Relaxed structures: In0.875Al0.125As0.75P0.25/In0.5Al0.3125Ga0.1875As on In0.625Al0.375As(001)

Each layer is strained to the substrate's lattice, and an alloy is one quasirandom cell.

Bulk In0.875Al0.125As0.75P0.25, strained in its (001) plane (2 Al, 12 As, 14 In and 4 P atoms), relaxed in r2SCAN+rVV10:
32
Lattice="8.3835 0 0 0 8.3835 0 0 0 12.0709" pbc="T T T"
Al 4.265 4.212 0.759
In 8.319 4.211 0.762
In 4.247 8.364 0.757
In 8.323 8.368 0.773
As 2.1 0.003 2.245
As 2.202 4.193 2.153
P 6.18 4.185 2.183
P 6.278 0.009 2.274
In 6.23 2.116 3.711
In 6.264 6.268 3.669
In 2.153 2.113 3.795
In 2.11 6.271 3.751
As 8.353 6.286 5.241
P 4.229 2.085 5.293
As 8.348 2.092 5.267
As 4.215 6.295 5.273
In 4.257 0.024 6.81
In 4.224 4.162 6.767
In 8.35 4.203 6.802
In 8.312 8.364 6.846
As 2.113 0.006 8.312
As 2.106 4.185 8.286
As 6.276 4.289 8.386
P 6.262 8.286 8.405
In 6.267 2.067 9.797
Al 6.263 6.32 9.793
In 2.124 2.111 9.858
In 2.127 6.273 9.852
As 8.267 6.297 11.235
As 8.366 2.09 11.328
As 4.318 6.194 11.328
As 4.22 2.194 11.421

A superlattice of the two layers (12 Al, 41 As, 5 Ga, 31 In and 7 P atoms), relaxed in r2SCAN:
96
Lattice="8.3835 0 0 0 8.3835 0 0 0 35.5258" pbc="T T T"
Al 4.222 4.197 0.727
In 8.361 4.19 0.696
In 4.215 8.371 0.668
In 8.356 8.38 0.681
P 6.189 4.176 2.094
As 2.099 0.01 2.212
P 6.279 0.014 2.162
As 2.195 4.185 2.157
In 6.231 2.108 3.646
In 6.265 6.274 3.588
In 2.105 6.28 3.727
In 2.15 2.104 3.786
As 8.332 2.089 5.24
As 4.23 6.297 5.231
As 8.336 6.288 5.204
P 4.244 2.084 5.264
In 4.231 4.167 6.746
In 4.262 0.021 6.789
In 8.342 4.206 6.78
In 8.306 8.361 6.825
As 2.111 0.008 8.298
As 2.104 4.19 8.274
As 6.276 4.292 8.385
P 6.264 8.287 8.397
In 6.271 2.065 9.8
Al 6.266 6.328 9.796
In 2.119 2.112 9.86
In 2.122 6.278 9.855
As 4.32 6.207 11.335
As 8.262 6.307 11.258
As 8.363 2.086 11.351
As 4.222 2.185 11.427
Al 4.273 4.215 12.824
In 8.305 4.214 12.858
In 4.25 8.366 12.867
In 8.314 8.37 12.895
As 2.217 4.199 14.207
P 6.157 4.192 14.289
As 2.101 0.005 14.368
P 6.269 0.009 14.423
In 2.135 6.243 15.843
In 6.231 6.255 15.822
In 6.202 2.137 15.852
In 2.173 2.15 15.879
As 8.379 6.173 17.337
As 8.372 2.214 17.351
P 4.196 2.103 17.477
As 4.182 6.286 17.471
Al 4.179 0.039 18.765
Al 0.008 4.203 18.786
Al 4.181 4.156 18.763
In 0.014 8.376 18.786
As 6.277 4.258 20.098
As 2.104 4.172 20.157
As 6.172 8.311 20.201
As 2.212 0.017 20.264
Al 2.126 2.126 21.606
Ga 2.136 6.254 21.562
Ga 6.241 6.251 21.563
In 6.251 2.126 21.652
As -0.001 6.284 22.864
As 0.119 2.092 23.013
As 4.186 6.18 22.996
As 4.062 2.202 23.127
In 0.04 4.236 24.517
Al 4.158 4.229 24.524
In 0.044 8.332 24.518
In 4.155 8.343 24.527
As 6.183 4.198 25.92
As 6.294 0.002 26.034
As 2.208 4.302 26.037
As 2.098 8.273 26.154
In 2.131 2.129 27.556
In 6.251 2.135 27.554
Ga 2.135 6.251 27.554
In 6.255 6.256 27.552
As 0.111 6.177 28.964
As 0.002 2.201 29.085
As 4.084 6.284 29.076
As 4.19 2.09 29.198
Al 0.044 4.229 30.465
Al 4.156 4.225 30.473
In 0.049 8.341 30.482
Al 4.154 8.34 30.488
As 6.291 4.313 31.747
As 2.102 4.19 31.892
As 6.185 8.261 31.87
As 2.213 8.378 32.014
In 6.251 2.133 33.24
Al 2.137 2.129 33.32
Ga 2.131 6.245 33.328
Ga 6.256 6.243 33.288
As 8.37 6.279 34.622
As 0.079 2.097 34.656
As 4.209 6.164 34.733
As 4.117 2.217 34.787
